Relaxed crystal structures

Fe6AlSi (Fm-3m), relaxed in r2SCAN:
{"group": "Fm-3m", "cell": {"a": 7.235}, "sites": [["Fe", "24d", 0, 0.25, 0.25], ["Al", "4a", 0, 0, 0], ["Si", "4b", 0.5, 0.5, 0.5]]}

TiFe5Al2 (P4/mmm), relaxed in r2SCAN:
{"group": "P4/mmm", "cell": {"a": 4.034, "c": 6.163}, "sites": [["Ti", "1a", 0, 0, 0], ["Al", "1c", 0.5, 0.5, 0], ["Al", "1b", 0, 0, 0.5], ["Fe", "1d", 0.5, 0.5, 0.5], ["Fe", "4i", 0, 0.5, 0.258]]}

LiFe2Al (I4/mmm), relaxed in r2SCAN:
{"group": "I4/mmm", "cell": {"a": 3.568, "c": 7.803}, "sites": [["Li", "2a", 0, 0, 0], ["Fe", "4d", 0, 0.5, 0.25], ["Al", "2b", 0, 0, 0.5]]}

Fe3Ni4Al (I4/mmm), relaxed in r2SCAN:
{"group": "I4/mmm", "cell": {"a": 5.124, "c": 6.936}, "sites": [["Al", "2a", 0, 0, 0], ["Fe", "2b", 0, 0, 0.5], ["Fe", "4c", 0, 0.5, 0], ["Ni", "8f", 0.25, 0.25, 0.25]]}

Fe3Ni5Al (Cmmm), relaxed in r2SCAN:
{"group": "Cmmm", "cell": {"a": 10.766, "b": 10.77, "c": 3.487}, "sites": [["Ni", "2a", 0, 0, 0], ["Al", "4g", 0.3337, 0, 0], ["Fe", "4i", 0, 0.3289, 0], ["Fe", "8p", 0.1621, 0.1665, 0], ["Ni", "4h", 0.1632, 0, 0.5], ["Ni", "4j", 0, 0.1636, 0.5], ["Ni", "2c", 0.5, 0, 0.5], ["Ni", "8q", 0.3329, 0.1692, 0.5]]}

Fe3Rh4Al (Im-3m), relaxed in r2SCAN:
{"group": "Im-3m", "cell": {"a": 5.979}, "sites": [["Al", "2a", 0, 0, 0], ["Fe", "6b", 0, 0.5, 0.5], ["Rh", "8c", 0.25, 0.25, 0.25]]}

Fe2Ni3Al (Cmcm), relaxed in r2SCAN:
{"group": "Cmcm", "cell": {"a": 3.629, "b": 10.908, "c": 6.899}, "sites": [["Fe", "4c", 0, 0.0051, 0.25], ["Al", "4c", 0, 0.3324, 0.25], ["Fe", "4c", 0, 0.6607, 0.25], ["Ni", "4b", 0, 0.5, 0], ["Ni", "8f", 0, 0.1665, -0.0066]]}

Fe2Ni3Al (P4/mmm), relaxed in r2SCAN:
{"group": "P4/mmm", "cell": {"a": 2.585, "c": 10.257}, "sites": [["Al", "1a", 0, 0, 0], ["Ni", "2h", 0.5, 0.5, 0.1627], ["Fe", "2g", 0, 0, 0.3329], ["Ni", "1d", 0.5, 0.5, 0.5]]}

Fe2Ni3Al (C2/m), relaxed in r2SCAN:
{"group": "C2/m", "cell": {"a": 10.899, "b": 3.607, "c": 5.038, "beta": 136.48}, "sites": [["Al", "2a", 0, 0, 0], ["Fe", "4i", 0.3269, 0, -0.0039], ["Ni", "2c", 0, 0, 0.5], ["Ni", "4i", 0.3377, 0, 0.5117]]}
